Relaxed crystal structures

Yb2Au (Pnma), relaxed in r2SCAN:
{"group": "Pnma", "cell": {"a": 7.618, "b": 4.518, "c": 9.244}, "sites": [["Yb", "4c", 0.0248, 0.25, 0.1699], ["Yb", "4c", 0.1451, 0.25, 0.5691], ["Au", "4c", 0.2512, 0.25, 0.8804]]}

Au2Al (Pnma), relaxed in r2SCAN:
{"group": "Pnma", "cell": {"a": 7.815, "b": 3.167, "c": 8.225}, "sites": [["Au", "4c", 0.0844, 0.25, 0.2199], ["Au", "4c", 0.1446, 0.25, 0.5651], ["Al", "4c", 0.1516, 0.25, 0.9015]]}

Na2Au (Pnma), relaxed in r2SCAN:
{"group": "Pnma", "cell": {"a": 10.3, "b": 4.719, "c": 6.519}, "sites": [["Na", "4c", 0.9296, 0.25, 0.1643], ["Au", "4c", 0.0768, 0.25, 0.5536], ["Na", "4c", 0.2995, 0.25, 0.8426]]}

MgAuP (Pnma), relaxed in r2SCAN:
{"group": "Pnma", "cell": {"a": 7.111, "b": 3.931, "c": 7.568}, "sites": [["Mg", "4c", 0.0473, 0.25, 0.1829], ["Au", "4c", 0.1687, 0.25, 0.5454], ["P", "4c", 0.2172, 0.25, 0.8645]]}

NaAuGe (Pnma), relaxed in r2SCAN:
{"group": "Pnma", "cell": {"a": 7.31, "b": 4.467, "c": 7.42}, "sites": [["Na", "4c", 0.0025, 0.25, 0.1829], ["Ge", "4c", 0.1728, 0.25, 0.5767], ["Au", "4c", 0.3068, 0.25, 0.8978]]}

LiAu2 (Pnma), relaxed in r2SCAN:
{"group": "Pnma", "cell": {"a": 8.071, "b": 2.891, "c": 8.442}, "sites": [["Au", "4c", 0.1122, 0.25, 0.2201], ["Au", "4c", 0.1229, 0.25, 0.5861], ["Li", "4c", 0.1554, 0.25, 0.9051]]}

CrAu2 (Pnma), relaxed in r2SCAN:
{"group": "Pnma", "cell": {"a": 5.725, "b": 4.117, "c": 8.537}, "sites": [["Au", "4c", 0.1109, 0.25, 0.2422], ["Au", "4c", 0.1374, 0.25, 0.58], ["Cr", "4c", 0.1328, 0.25, 0.9164]]}

AuPb2 (Pnma), relaxed in r2SCAN:
{"group": "Pnma", "cell": {"a": 12.274, "b": 4.381, "c": 6.378}, "sites": [["Pb", "4c", 0.9443, 0.25, 0.2025], ["Au", "4c", 0.1185, 0.25, 0.5232], ["Pb", "4c", 0.3194, 0.25, 0.7533]]}

AuTl2 (Pnma), relaxed in r2SCAN:
{"group": "Pnma", "cell": {"a": 12.224, "b": 3.918, "c": 6.714}, "sites": [["Tl", "4c", 0.9381, 0.25, 0.1679], ["Au", "4c", 0.0935, 0.25, 0.4997], ["Tl", "4c", 0.2969, 0.25, 0.7473]]}

AuTlSb (Pnma), relaxed in r2SCAN:
{"group": "Pnma", "cell": {"a": 13.602, "b": 4.14, "c": 5.691}, "sites": [["Sb", "4c", 0.9617, 0.25, 0.1858], ["Au", "4c", 0.1099, 0.25, 0.5197], ["Tl", "4c", 0.3014, 0.25, 0.7316]]}

NaAuTl (Cmcm), relaxed in PBE0:
{"group": "Cmcm", "cell": {"a": 5.033, "b": 8.518, "c": 6.586}, "sites": [["Na", "4a", 0, 0, 0], ["Au", "4c", 0, 0.3289, 0.25], ["Tl", "4c", 0, 0.6644, 0.25]]}

NaAuSb (Pnma), relaxed in PBE0:
{"group": "Pnma", "cell": {"a": 7.763, "b": 4.654, "c": 7.938}, "sites": [["Na", "4c", 0.0061, 0.25, 0.1824], ["Sb", "4c", 0.1892, 0.25, 0.6006], ["Au", "4c", 0.3257, 0.25, 0.9171]]}

NaAuSb (Pnma), relaxed in r2SCAN:
{"group": "Pnma", "cell": {"a": 7.518, "b": 4.665, "c": 8.08}, "sites": [["Na", "4c", 0.0048, 0.25, 0.1909], ["Sb", "4c", 0.191, 0.25, 0.5974], ["Au", "4c", 0.3091, 0.25, 0.9181]]}
